Relaxed point defects in Zn2AgAlO4 (Pmn21)

Each is one defect in a periodic cell, named by the atoms that it adds and removes. Nearby atoms may have rearranged, and its site needn't be the most stable one. Unless it was free, the lattice is the bulk crystal's, which may come from another functional.

Zn in place of one O atom (Ag8Al8O31Zn17, charge -2), loosely relaxed in r2SCAN:
64
Lattice="6.7183 5.4471 -5.3317 6.7183 -5.4471 -5.3317 -6.7183 5.4471 -5.3317" pbc="T T T"
O 6.73 4.128 -14.4
Zn 5 3.676 -13.546
Zn 8.459 3.659 -13.544
Al 3.386 6.548 -13.347
O 8.213 3.144 -11.665
O 5.306 3.171 -11.676
O 3.155 6.957 -11.673
O 10.184 1.126 -11.561
O 3.263 1.182 -11.582
O 1.343 9.169 -11.549
O 1.446 3.746 -11.252
Al 6.766 3.845 -11.077
O 6.724 0.589 -10.885
Zn 4.97 1.504 -10.723
Zn 8.488 1.469 -10.697
Ag 3.807 4.751 -10.692
Zn 1.555 7.341 -10.709
Zn 1.688 1.888 -10.616
Al -0.001 4.505 -10.584
O 6.735 3.926 -9.299
O 6.719 -1.255 -8.796
O 4.7 1.879 -8.837
O 8.737 1.864 -8.817
O 0.002 4.237 -8.845
O -1.949 7.235 -8.796
O 1.927 7.21 -8.786
O 1.869 1.839 -8.665
O -1.869 1.834 -8.643
O 3.351 -0.635 -8.288
O 10.094 -0.644 -8.266
O 3.316 4.724 -8.337
Zn 5.049 3.734 -8.18
Zn 8.403 3.722 -8.167
Ag 6.713 1.022 -7.997
Al 3.336 1.109 -8.039
Zn -1.663 3.671 -7.959
Zn 1.666 3.675 -7.964
Al 3.331 6.467 -7.993
Zn 8.427 -1.667 -7.866
Ag -0.018 6.419 -7.869
Zn 5.017 -1.648 -7.85
Ag 0.085 0.616 -7.309
O 3.534 1.5 -6.356
O 5.371 3.726 -6.224
O -1.411 3.59 -5.99
O 1.386 3.559 -6
O 5.272 -1.718 -5.907
O 6.701 0.772 -5.672
O 6.718 -4.589 -5.576
Ag 2.983 -0.717 -5.356
Zn 5.13 1.902 -5.387
Al 6.717 4.552 -5.45
Zn 5.021 -3.577 -5.258
Zn 1.89 1.746 -5.31
Zn -1.953 1.808 -5.274
Ag 3.402 4.405 -5.251
Ag -3.426 4.456 -5.27
Al -0.003 4.304 -5.226
Zn -0.072 0.532 -4.755
O -2.147 2.088 -3.272
O 2.101 2.051 -3.315
O 3.404 -0.717 -2.999
Al 3.373 1.03 -2.68
Ag -0.016 1.169 -2.444

Zn in place of one O atom (Ag8Al8O31Zn17, charge -4), loosely relaxed in r2SCAN:
64
Lattice="6.7183 5.4471 -5.3317 6.7183 -5.4471 -5.3317 -6.7183 5.4471 -5.3317" pbc="T T T"
O 6.72 4.164 -14.383
Zn 5.088 3.613 -13.43
Zn 8.351 3.612 -13.427
Al 3.524 6.523 -13.295
O 3.192 1.13 -11.634
O 10.245 1.123 -11.628
O 5.336 3.001 -11.621
O 8.109 2.994 -11.618
O 3.305 6.992 -11.63
O 1.366 9.127 -11.504
O 1.432 3.762 -11.269
O 6.718 0.695 -10.795
Zn 4.852 1.403 -10.656
Zn 1.652 1.893 -10.702
Al 6.723 3.588 -10.715
Zn 1.64 7.299 -10.731
Zn 8.585 1.395 -10.648
Al -0.001 4.53 -10.612
Ag 4.282 4.923 -10.614
O 6.721 3.189 -8.993
O 0 4.306 -8.871
O 6.718 -1.241 -8.813
O 4.543 1.773 -8.799
O 8.895 1.766 -8.792
O -1.967 7.208 -8.805
O 1.962 7.206 -8.802
O -1.837 1.892 -8.736
O 1.839 1.894 -8.745
O 3.334 4.728 -8.384
O 3.24 -0.673 -8.174
O 10.198 -0.676 -8.167
Zn 8.421 3.649 -8.152
Zn 5.019 3.657 -8.155
Al 3.391 6.473 -8.056
Ag 6.715 1.016 -7.988
Al 3.197 1.079 -7.972
Zn -1.678 3.741 -8.023
Zn 1.677 3.741 -8.025
Zn 4.994 -1.623 -7.86
Zn 8.443 -1.625 -7.863
Ag -0.003 6.469 -7.787
Ag 0.005 1.041 -7.558
O 3.419 1.546 -6.307
O 5.354 3.681 -6.175
O -1.454 3.868 -6.051
O 1.456 3.871 -6.052
O 5.281 -1.684 -5.934
O 6.716 -4.629 -5.718
O 6.718 0.8 -5.667
Zn 5.063 -3.553 -5.361
Zn 5.079 1.855 -5.401
Al 6.719 4.516 -5.449
Ag 2.441 -0.524 -5.288
Zn -1.697 2.015 -5.319
Zn 1.7 2.014 -5.333
Zn 0.002 0.438 -5.169
Al 0 4.424 -5.239
Ag -3.478 4.476 -5.148
Ag 3.48 4.471 -5.142
O -2.07 2.096 -3.313
O 2.062 2.091 -3.322
O 3.381 -0.721 -3.053
Ag -0.004 0.772 -2.712
Al 3.322 1.025 -2.73

Zn in place of one O atom (Ag8Al8O31Zn17, charge +3, atomic moments summing to 0.7 μB), relaxed in r2SCAN:
64
Lattice="6.7183 5.4471 -5.3317 6.7183 -5.4471 -5.3317 -6.7183 5.4471 -5.3317" pbc="T T T"
O 6.71 3.99 -14.297
Zn 4.952 3.636 -13.395
Zn 8.416 3.637 -13.388
O 3.4 6.798 -11.667
O 10.053 1.139 -11.599
O 1.298 9.026 -11.453
O 3.368 1.237 -11.374
O 1.367 3.6 -11.355
O 5.352 3.698 -11.448
O 8.153 3.671 -11.437
O 6.682 0.847 -10.951
Ag 3.35 4.574 -10.809
Zn 8.431 1.844 -10.719
Al 6.754 4.479 -10.734
Zn 1.68 7.221 -10.716
Zn 1.622 1.759 -10.64
Zn 5.032 1.936 -10.595
O 0.027 4.157 -8.969
O 6.745 4.255 -8.983
O 6.738 -1.235 -8.87
O -2.003 1.892 -8.778
O 8.657 1.851 -8.777
O 1.998 7.26 -8.77
O 4.671 1.917 -8.672
Zn 1.891 3.979 -8.616
O -2.019 7.224 -8.647
O 10.044 -0.718 -8.473
O 1.844 1.94 -8.5
O 3.544 4.805 -8.439
O 3.331 -0.658 -8.329
Ag -0.332 0.588 -8.188
Al 10.047 1.027 -8.093
Zn -1.682 3.699 -8.081
Zn 8.428 -1.757 -7.984
Zn 5.011 -1.676 -8.002
Zn 5.143 3.698 -7.965
Zn 8.373 3.657 -8.045
Al 3.41 6.523 -8.036
Ag 6.686 1.047 -7.919
Al 3.329 1.067 -7.938
Ag 0.039 6.372 -7.942
Al -3.323 6.424 -7.785
Zn 0.775 2.468 -6.883
O 3.337 1.298 -6.169
O -0.837 3.452 -6.227
O 5.271 -1.835 -6.067
O 5.159 3.668 -5.999
O 0.138 0.827 -5.722
O 6.693 0.746 -5.629
Ag 2.797 4.228 -5.649
O 6.706 -4.743 -5.535
Zn 4.993 -3.694 -5.407
Al 6.663 -1.001 -5.394
Al 6.645 4.381 -5.359
Zn -1.707 1.81 -5.339
Zn 5.063 1.819 -5.263
Ag -3.47 4.429 -5.264
Ag 3.352 -0.98 -5.159
Al 0.031 4.62 -5.211
Zn 1.91 1.347 -4.908
O -1.963 1.96 -3.432
O 1.941 1.762 -3.094
O 3.381 -0.754 -2.82
Ag -0.161 0.925 -2.513

Zn in place of one O atom (Ag8Al8O31Zn17, charge -1, atomic moments summing to 0.7 μB), loosely relaxed in r2SCAN:
64
Lattice="6.7183 5.4471 -5.3317 6.7183 -5.4471 -5.3317 -6.7183 5.4471 -5.3317" pbc="T T T"
O 6.731 4.129 -14.322
Zn 4.995 3.668 -13.518
Zn 8.472 3.658 -13.525
O 3.288 1.237 -11.605
O 10.17 1.174 -11.577
O 5.314 3.315 -11.608
O 8.236 3.294 -11.602
O 3.146 6.81 -11.649
O 1.345 9.126 -11.504
O 1.445 3.682 -11.306
Al 6.783 3.995 -11.037
O 6.73 0.662 -10.909
Zn 4.986 1.592 -10.723
Zn 8.479 1.56 -10.709
Ag 3.629 4.655 -10.697
Zn 1.542 7.302 -10.696
Zn 1.708 1.854 -10.575
Al 0.015 4.463 -10.629
O 6.738 4.098 -9.259
O 6.724 -1.288 -8.87
O 0.011 4.214 -8.889
O 4.715 1.89 -8.809
O 8.722 1.876 -8.804
O -1.975 7.243 -8.78
O 1.949 7.218 -8.77
O -1.888 1.805 -8.606
O 1.893 1.82 -8.623
O 3.358 4.717 -8.35
O 3.392 -0.673 -8.311
O 10.061 -0.691 -8.293
Zn 5.082 3.723 -8.132
Zn 8.377 3.712 -8.128
Ag 6.714 0.962 -8.007
Al 3.366 1.069 -8.029
Al 10.07 1.054 -8.025
Zn -1.668 3.683 -8.026
Zn 1.686 3.692 -8.013
Al 3.346 6.452 -8
Zn 5.046 -1.709 -7.906
Zn 8.409 -1.744 -7.931
Ag -0.022 6.41 -7.905
Ag 0.068 0.742 -7.258
O 3.512 1.36 -6.31
O 5.376 3.685 -6.174
O 1.391 3.613 -6.052
O -1.422 3.678 -6.056
O 5.32 -1.802 -5.964
O 6.694 0.735 -5.685
O 6.736 -4.63 -5.478
Ag 3.203 -0.831 -5.357
Zn 1.867 1.807 -5.386
Zn 5.122 1.866 -5.374
Al 6.721 4.509 -5.38
Zn -2.031 1.962 -5.346
Al 0.001 4.37 -5.288
Ag 3.412 4.445 -5.273
Ag -3.454 4.523 -5.289
Zn 5.029 -3.628 -5.229
Zn -0.17 0.673 -4.673
O 2.027 1.926 -3.401
O -2.085 1.989 -3.352
O 3.37 -0.73 -3.01
Al 3.355 1.011 -2.693
Ag -0.005 1.173 -2.298

Zn in place of one O atom (Ag8Al8O31Zn17, charge -3, atomic moments summing to 0.7 μB), loosely relaxed in r2SCAN:
64
Lattice="6.7183 5.4471 -5.3317 6.7183 -5.4471 -5.3317 -6.7183 5.4471 -5.3317" pbc="T T T"
O 6.72 4.101 -14.423
Zn 5.053 3.613 -13.472
Zn 8.386 3.612 -13.47
Al 3.483 6.519 -13.308
O 3.228 1.125 -11.6
O 10.21 1.117 -11.593
O 5.315 3.086 -11.624
O 8.129 3.078 -11.623
O 3.241 6.973 -11.644
O 1.367 9.126 -11.519
O 1.437 3.747 -11.244
O 6.718 0.677 -10.837
Al 6.724 3.693 -10.8
Zn 8.543 1.448 -10.658
Zn 4.895 1.454 -10.666
Zn 1.664 1.884 -10.674
Zn 1.602 7.303 -10.715
Al -0.001 4.51 -10.59
Ag 4.274 4.958 -10.621
O 6.721 3.4 -9.069
O 6.717 -1.236 -8.807
O 4.593 1.787 -8.801
O 8.845 1.782 -8.794
O -0.001 4.28 -8.848
O -1.962 7.2 -8.794
O 1.958 7.197 -8.789
O -1.842 1.861 -8.705
O 1.845 1.864 -8.711
O 3.338 4.722 -8.382
O 3.275 -0.674 -8.201
O 10.162 -0.677 -8.195
Zn 5.012 3.656 -8.144
Zn 8.428 3.652 -8.142
Al 3.239 1.075 -7.983
Ag 6.717 1.067 -7.997
Zn -1.681 3.71 -8.014
Zn 1.681 3.712 -8.016
Al 3.373 6.461 -8.021
Zn 5.013 -1.617 -7.83
Zn 8.423 -1.624 -7.833
Ag -0.003 6.441 -7.817
Ag 0.005 0.706 -7.698
O 3.48 1.527 -6.319
O 5.354 3.681 -6.19
O -1.434 3.78 -6.032
O 1.434 3.783 -6.034
O 5.278 -1.7 -5.909
O 6.719 -4.63 -5.717
O 6.718 0.775 -5.67
Al 6.719 4.516 -5.476
Zn 5.117 1.858 -5.386
Zn 5.054 -3.563 -5.338
Ag 2.443 -0.487 -5.296
Zn 1.868 2.022 -5.258
Zn -0.002 0.606 -5.215
Zn -1.87 2.022 -5.245
Al -0.001 4.402 -5.233
Ag -3.477 4.477 -5.172
Ag 3.479 4.471 -5.166
O -2.087 2.093 -3.253
O 2.079 2.087 -3.263
O 3.38 -0.726 -3.053
Ag -0.003 0.829 -2.723
Al 3.342 1.013 -2.697

Zn in place of one Ag atom (Ag7Al8O32Zn17, charge +1), loosely relaxed in r2SCAN:
64
Lattice="6.7183 5.4471 -5.3317 6.7183 -5.4471 -5.3317 -6.7183 5.4471 -5.3317" pbc="T T T"
O 6.71 4.147 -14.273
Zn 5.028 3.644 -13.386
Zn 8.394 3.646 -13.383
O 3.36 6.647 -11.665
O 3.359 1.248 -11.589
O 10.078 1.017 -11.521
O 1.394 3.626 -11.447
O 5.325 3.627 -11.447
O 8.115 3.605 -11.422
O 1.276 9.007 -11.429
O 6.721 0.735 -10.98
Zn 1.682 1.788 -10.701
Zn 5.036 1.789 -10.701
Zn 8.384 1.8 -10.702
Al 6.718 4.422 -10.698
Zn 1.701 7.203 -10.693
Ag 3.359 4.479 -10.595
O 0.02 4.126 -8.951
O 6.699 4.126 -8.951
O 6.726 -1.3 -8.941
O -1.97 1.819 -8.766
O 8.689 1.819 -8.766
O 10.078 -0.742 -8.687
O 1.97 1.816 -8.745
O 4.748 1.816 -8.746
O 1.988 7.242 -8.722
O -1.987 7.262 -8.744
O 3.359 -0.757 -8.339
O 3.359 4.658 -8.279
Zn 5.043 -1.801 -8.051
Zn 8.409 -1.803 -8.055
Al 10.078 0.973 -8.097
Al 3.36 0.99 -8.04
Zn -1.668 3.64 -8.035
Zn 1.672 3.625 -8.016
Zn 5.047 3.625 -8.015
Zn 8.386 3.64 -8.035
Ag -0.012 6.344 -7.969
Al 3.36 6.403 -8.001
Ag -0.003 0.912 -7.949
Ag 6.721 0.913 -7.949
O 3.36 1.307 -6.296
O 5.323 -1.842 -6.09
O -1.274 3.559 -6.097
O 1.601 3.741 -5.963
O 5.116 3.743 -5.963
O 6.715 -4.713 -5.648
O 0.018 0.733 -5.627
O 6.702 0.733 -5.626
Zn 5.053 -3.647 -5.37
Al 6.72 -1.025 -5.366
Zn -1.7 1.756 -5.361
Zn 1.691 1.763 -5.355
Zn 5.029 1.763 -5.355
Zn 3.358 4.558 -5.442
Ag 3.359 -0.9 -5.288
Ag -3.359 4.429 -5.349
Al 0.053 4.442 -5.343
Al 6.666 4.441 -5.343
O -1.987 1.795 -3.39
O 1.987 1.814 -3.412
O 3.359 -0.766 -2.958
Al 3.359 0.986 -2.674
Ag 0.012 0.896 -2.637

Zn in place of one Al atom (Ag8Al7O32Zn17, charge -1), loosely relaxed in r2SCAN:
64
Lattice="6.7183 5.4471 -5.3317 6.7183 -5.4471 -5.3317 -6.7183 5.4471 -5.3317" pbc="T T T"
O 6.719 4.148 -14.265
Zn 5.037 3.667 -13.346
Zn 8.4 3.666 -13.347
O 3.385 1.25 -11.601
O 10.053 1.248 -11.601
O 3.359 6.758 -11.612
O 1.497 3.537 -11.469
O 5.335 3.621 -11.401
O 8.102 3.62 -11.402
O 1.395 9.121 -11.415
O 6.719 0.731 -10.956
Zn 1.692 1.786 -10.693
Zn 5.042 1.788 -10.695
Zn 8.396 1.787 -10.695
Al 6.719 4.433 -10.681
Zn 1.696 7.282 -10.687
Ag 3.325 4.534 -10.613
O 6.719 -1.31 -8.954
O 6.719 4.163 -8.94
O -1.983 1.815 -8.739
O 1.984 1.815 -8.739
O 4.752 1.831 -8.747
O 8.686 1.83 -8.747
O 0 4.2 -8.743
O -2.004 7.301 -8.737
O 2.006 7.301 -8.737
O 3.353 -0.73 -8.306
O 10.084 -0.73 -8.306
O 3.366 4.698 -8.299
Zn 5.04 -1.811 -8.042
Zn 8.397 -1.811 -8.042
Ag 0 0.94 -7.969
Al 3.373 1.013 -8.019
Al 10.065 1.013 -8.019
Zn -1.686 3.645 -8.01
Zn 1.686 3.645 -8.01
Zn 5.047 3.653 -8.028
Zn 8.391 3.653 -8.028
Ag 0.001 6.405 -7.989
Al 3.36 6.444 -8.013
Ag 6.719 0.847 -7.913
O 3.361 1.311 -6.281
O 5.219 -1.909 -6.138
O 5.324 3.674 -6.084
O -1.392 3.6 -6.048
O 1.393 3.6 -6.048
O 6.719 0.949 -5.657
O 6.719 -4.705 -5.602
O 0.001 0.729 -5.644
Zn 5.027 -3.661 -5.361
Zn -1.683 1.771 -5.359
Zn 1.685 1.771 -5.36
Zn 5.024 1.835 -5.355
Al 0.001 4.427 -5.361
Zn 6.718 -0.971 -5.337
Ag 3.392 -0.911 -5.28
Al 6.719 4.446 -5.344
Ag -3.348 4.521 -5.273
Ag 3.348 4.52 -5.273
O -1.968 1.788 -3.418
O 1.97 1.788 -3.418
O 3.353 -0.749 -2.966
Al 3.359 0.997 -2.681
Ag 0.001 0.93 -2.582

Al in place of one O atom (Ag8Al9O31Zn16, charge +1), relaxed in r2SCAN:
64
Lattice="6.7183 5.4471 -5.3317 6.7183 -5.4471 -5.3317 -6.7183 5.4471 -5.3317" pbc="T T T"
O 6.723 3.935 -14.422
Zn 5.018 3.664 -13.406
Zn 8.423 3.656 -13.408
O 3.234 6.713 -11.595
O 3.415 1.205 -11.463
O 10.026 1.192 -11.472
O 5.335 3.562 -11.464
O 8.114 3.566 -11.466
O 1.393 9.049 -11.485
O 1.406 3.63 -11.253
O 6.724 0.679 -10.975
Al 6.724 4.386 -10.799
Zn 1.651 1.742 -10.692
Zn 1.562 7.254 -10.675
Zn 5.079 1.784 -10.637
Zn 8.37 1.785 -10.641
Al 0.002 4.419 -10.56
Ag 3.456 4.523 -10.587
O 6.718 4.12 -9.032
O 6.723 -1.336 -8.881
O -2.025 1.835 -8.753
O 2.026 1.817 -8.751
O 0.007 4.196 -8.808
O 4.797 1.807 -8.715
O 8.647 1.817 -8.719
O -2.024 7.256 -8.733
O 2.047 7.256 -8.749
O 3.415 -0.748 -8.31
O 10.035 -0.735 -8.31
O 3.372 4.701 -8.237
Ag -0.005 0.511 -8.127
Zn 1.754 3.638 -8.131
Zn -1.743 3.655 -8.136
Zn 5.07 3.652 -8.079
Zn 8.375 3.666 -8.09
Al 3.395 1.004 -8.017
Al 10.048 1.015 -8.017
Ag 0.012 6.453 -7.953
Ag 6.728 0.878 -7.898
Al -3.32 6.437 -7.864
Al 3.331 6.424 -7.871
Zn 5.079 -1.728 -7.839
Zn 8.377 -1.726 -7.844
Al -0.009 2.032 -6.357
O 3.486 1.261 -6.265
O -1.251 3.387 -6.083
O 1.248 3.381 -6.093
O 5.319 3.603 -6.144
O 5.317 -1.824 -5.919
O 6.718 -4.732 -5.642
O 6.713 0.696 -5.581
Al 6.716 4.423 -5.466
Zn 5.062 -3.714 -5.36
Zn 5.143 1.809 -5.331
Al 0.006 4.438 -5.259
Ag 3.411 4.474 -5.253
Ag 3.275 -0.933 -5.244
Ag -3.452 4.511 -5.249
Zn 2.256 1.911 -5.006
Zn -2.317 2.011 -4.994
Ag -0.014 1.029 -4.046
O -1.976 1.862 -3.123
O 1.988 1.869 -3.114
O 3.356 -0.735 -2.893

Al in place of one O atom (Ag8Al9O31Zn16, charge +3), loosely relaxed in r2SCAN:
64
Lattice="6.7183 5.4471 -5.3317 6.7183 -5.4471 -5.3317 -6.7183 5.4471 -5.3317" pbc="T T T"
O 6.667 4.076 -14.325
Zn 8.354 3.603 -13.428
Zn 5.016 3.717 -13.338
Al 3.367 6.492 -13.269
O 3.347 1.255 -11.601
O 10.016 1.125 -11.498
O 8.16 3.703 -11.477
O 3.339 6.78 -11.53
O 5.387 3.729 -11.37
O 1.304 9.035 -11.435
O 1.346 3.589 -11.243
O 6.696 0.815 -10.867
Zn 1.599 1.622 -10.814
Zn 4.994 1.88 -10.778
Zn 8.39 1.938 -10.686
Ag 3.372 4.535 -10.719
Al 6.818 4.569 -10.741
Zn 1.645 7.232 -10.641
O -0.101 4.276 -8.953
O 6.952 4.293 -9
O 1.929 1.752 -8.859
O 6.617 -1.329 -8.816
O 4.74 1.786 -8.815
O -1.964 1.824 -8.677
O 8.719 1.841 -8.736
Zn 1.628 3.622 -8.687
O 1.923 7.153 -8.691
O -2.021 7.338 -8.737
O 3.318 -0.748 -8.26
O 10.026 -0.714 -8.184
Zn 5.621 3.325 -8.179
Al 3.326 0.995 -8.125
O 3.277 4.506 -8.057
Zn 4.911 -1.906 -7.984
Ag -0.018 0.829 -7.969
Ag 6.814 0.883 -7.98
Zn -1.672 3.637 -7.982
Zn 8.546 3.681 -8
Zn 8.335 -1.854 -7.855
Al 3.288 6.345 -7.924
Ag -0.089 6.407 -7.852
Al 3.507 3.544 -6.575
O 3.337 1.743 -6.458
O 5.228 3.604 -6.19
O 5.238 -1.874 -6.056
O -1.306 3.594 -6.05
O 6.678 0.723 -5.712
O 0.071 0.883 -5.651
O 6.606 -4.752 -5.638
Al 6.6 -1.012 -5.38
Al 6.642 4.41 -5.382
Zn 4.953 -3.694 -5.294
Ag 3.354 -0.816 -5.308
Zn 5.076 1.663 -5.256
Zn -1.694 1.774 -5.295
Ag -3.394 4.459 -5.296
Zn 1.547 2.108 -5.237
Al -0.179 4.56 -5.178
Ag 2.355 4.689 -4.885
O -2.069 1.705 -3.359
O 1.937 1.824 -3.343
O 3.433 -0.71 -3.021
Al 3.352 1.018 -2.683
Ag -0.043 0.986 -2.6

Al in place of one O atom (Ag8Al9O31Zn16, charge +5), loosely relaxed in r2SCAN:
64
Lattice="6.7183 5.4471 -5.3317 6.7183 -5.4471 -5.3317 -6.7183 5.4471 -5.3317" pbc="T T T"
O 6.699 3.943 -14.27
Zn 4.963 3.528 -13.324
Zn 8.448 3.504 -13.322
Al 3.512 6.582 -13.326
O 10.1 1.242 -11.566
O 3.481 6.971 -11.597
O 3.314 1.201 -11.477
O 5.328 3.572 -11.36
O 8.103 3.582 -11.365
O 1.432 3.646 -11.328
O 1.425 9.082 -11.33
O 6.683 0.774 -11.013
Ag 3.447 4.726 -10.857
Zn 1.578 1.73 -10.832
Zn 8.427 1.771 -10.66
Zn 1.694 7.241 -10.668
Zn 4.964 1.818 -10.585
Al 6.714 4.312 -10.558
Al -0.013 9.828 -10.649
O 6.702 -1.246 -8.95
O 0.031 4.042 -8.997
Zn 2.058 3.904 -8.835
O 6.724 4.149 -8.829
O 8.819 1.846 -8.748
O 4.55 1.853 -8.688
O -2.072 7.193 -8.711
O 1.973 7.158 -8.72
O -1.691 1.999 -8.604
O 1.645 1.975 -8.506
O 3.576 4.796 -8.368
O 3.232 -0.663 -8.329
O 10.15 -0.637 -8.264
Al -0.031 2.494 -8.056
Zn -1.83 4.159 -8.081
Zn 4.964 -1.639 -8.002
Zn 8.411 -1.624 -8.007
Ag 6.714 1.076 -7.964
Ag -0.065 6.441 -7.982
Al 3.435 6.509 -7.997
Al 3.17 1.074 -7.936
Zn 5.083 3.597 -7.932
Zn 8.341 3.572 -7.927
Ag 0 0.093 -7.601
O -0.533 3.328 -6.483
O 3.233 1.372 -6.197
O 5.301 -1.808 -6.08
O 5.295 3.59 -6.011
O 0.019 0.667 -5.563
O 6.706 0.763 -5.624
O 6.674 -4.739 -5.472
Zn 5.035 -3.638 -5.378
Al 6.69 -0.974 -5.439
Ag 3.339 -0.952 -5.284
Zn -1.608 1.778 -5.26
Zn 4.996 1.766 -5.337
Ag -3.281 4.466 -5.276
Al -0.172 4.566 -5.28
Ag 3.406 4.584 -5.234
Zn 1.737 1.431 -5.061
O -1.964 1.991 -3.388
O 1.864 1.937 -3.236
O 3.177 -0.655 -2.939
Al 3.243 1.074 -2.573
Ag -0.127 0.894 -2.51

Al in place of one O atom (Ag8Al9O31Zn16, charge -1), loosely relaxed in r2SCAN:
64
Lattice="6.7183 5.4471 -5.3317 6.7183 -5.4471 -5.3317 -6.7183 5.4471 -5.3317" pbc="T T T"
O 6.673 4.075 -14.36
Zn 5.011 3.641 -13.37
Zn 8.368 3.768 -13.369
O 3.172 6.836 -11.71
O 3.365 1.107 -11.505
O 10.051 1.309 -11.543
O 1.349 3.622 -11.465
O 1.274 9.104 -11.49
O 5.21 3.425 -11.428
O 7.941 3.684 -11.439
O 6.66 0.699 -10.936
O 5.867 5.997 -10.905
Zn 8.313 1.836 -10.759
Zn 1.727 1.85 -10.709
Al 6.486 4.363 -10.684
Al 0.014 4.452 -10.673
Ag 3.307 4.586 -10.705
Zn 1.576 7.324 -10.668
Zn 4.994 1.683 -10.595
O 6.753 -1.309 -8.916
O 0.081 4.109 -8.945
O 6.711 4.167 -8.95
O 8.722 1.878 -8.846
O 2.185 2.042 -8.77
O -1.924 1.824 -8.737
O 4.874 1.847 -8.658
O -1.877 7.203 -8.662
O 2.022 7.382 -8.739
O 10.125 -0.702 -8.436
Ag 0.189 0.859 -8.435
O 3.491 4.855 -8.422
O 3.35 -0.652 -8.327
Al 10.074 1.033 -8.101
Zn -1.605 3.649 -8.084
Zn 8.407 3.67 -8.083
Zn 8.478 -1.757 -8.05
Zn 5.062 -1.61 -7.95
Al 3.445 1.083 -7.977
Zn 5.049 3.704 -7.999
Ag 6.837 0.893 -7.943
Zn 1.806 3.834 -7.949
Ag 0.139 6.283 -7.928
Al -3.245 6.385 -7.921
Al 3.363 6.545 -7.949
Al 0.132 1.778 -6.26
O 3.635 1.22 -6.232
O -0.889 3.286 -6.149
O 5.28 -1.736 -6.001
O 5.155 3.743 -6.026
O 6.713 -4.658 -5.63
O 6.737 0.747 -5.608
Ag 2.828 4.458 -5.585
Zn 5.023 -3.588 -5.387
Al 6.627 4.48 -5.422
Ag 3.175 -0.907 -5.287
Zn 5.175 1.888 -5.272
Ag -3.369 4.397 -5.304
Al 0.259 4.446 -5.3
Zn 2.162 1.998 -5.241
Zn -2.245 1.932 -5.108
O 2.125 1.816 -3.276
O -1.968 1.988 -3.229
O 3.448 -0.8 -2.91
Ag 0.057 0.997 -2.764

Al in place of one O atom (Ag8Al9O31Zn16, charge -3), loosely relaxed in r2SCAN:
64
Lattice="6.7183 5.4471 -5.3317 6.7183 -5.4471 -5.3317 -6.7183 5.4471 -5.3317" pbc="T T T"
O 6.719 4.111 -14.426
Zn 5.084 3.604 -13.426
Zn 8.354 3.604 -13.424
Al 3.513 6.515 -13.291
O 3.217 1.102 -11.604
O 10.219 1.099 -11.6
O 5.31 3.045 -11.593
O 8.131 3.043 -11.591
O 3.273 6.962 -11.62
O 1.372 9.117 -11.52
O 1.434 3.754 -11.256
O 6.718 0.698 -10.802
Zn 1.659 1.885 -10.715
Al 6.72 3.628 -10.732
Zn 1.617 7.296 -10.712
Zn 4.875 1.423 -10.642
Zn 8.562 1.421 -10.638
Al 0 4.516 -10.597
Ag 4.321 4.968 -10.59
O 6.721 3.284 -9.002
O 0 4.29 -8.856
O 6.718 -1.244 -8.818
O 4.572 1.754 -8.777
O 8.867 1.752 -8.773
O -1.952 7.199 -8.787
O 1.95 7.198 -8.785
O -1.854 1.885 -8.742
O 1.856 1.886 -8.747
O 3.349 4.726 -8.402
O 3.244 -0.682 -8.177
O 10.193 -0.683 -8.173
Zn 5.002 3.624 -8.145
Zn 8.438 3.622 -8.143
Ag 6.718 1.03 -7.982
Al 3.208 1.069 -7.965
Zn -1.682 3.728 -8.025
Zn 1.682 3.727 -8.026
Al 3.368 6.464 -8.024
Zn 5.005 -1.608 -7.842
Zn 8.432 -1.609 -7.844
Ag 0.003 0.805 -7.806
Ag -0.002 6.445 -7.781
O 3.448 1.515 -6.293
O 5.347 3.671 -6.19
O -1.467 3.881 -6.052
O 1.468 3.882 -6.052
O 5.282 -1.694 -5.922
O 6.717 -4.643 -5.774
O 6.718 0.785 -5.66
Al 6.719 4.504 -5.485
Zn 5.057 -3.562 -5.378
Al -0.001 0.599 -5.357
Zn 5.102 1.85 -5.382
Ag 2.4 -0.478 -5.262
Zn -1.831 2.095 -5.253
Zn 1.831 2.094 -5.262
Al 0 4.421 -5.245
Ag -3.505 4.48 -5.129
Ag 3.506 4.478 -5.125
O -2.091 2.095 -3.251
O 2.087 2.093 -3.258
O 3.369 -0.722 -3.072
Ag 0 0.789 -2.817
Al 3.348 1.017 -2.697
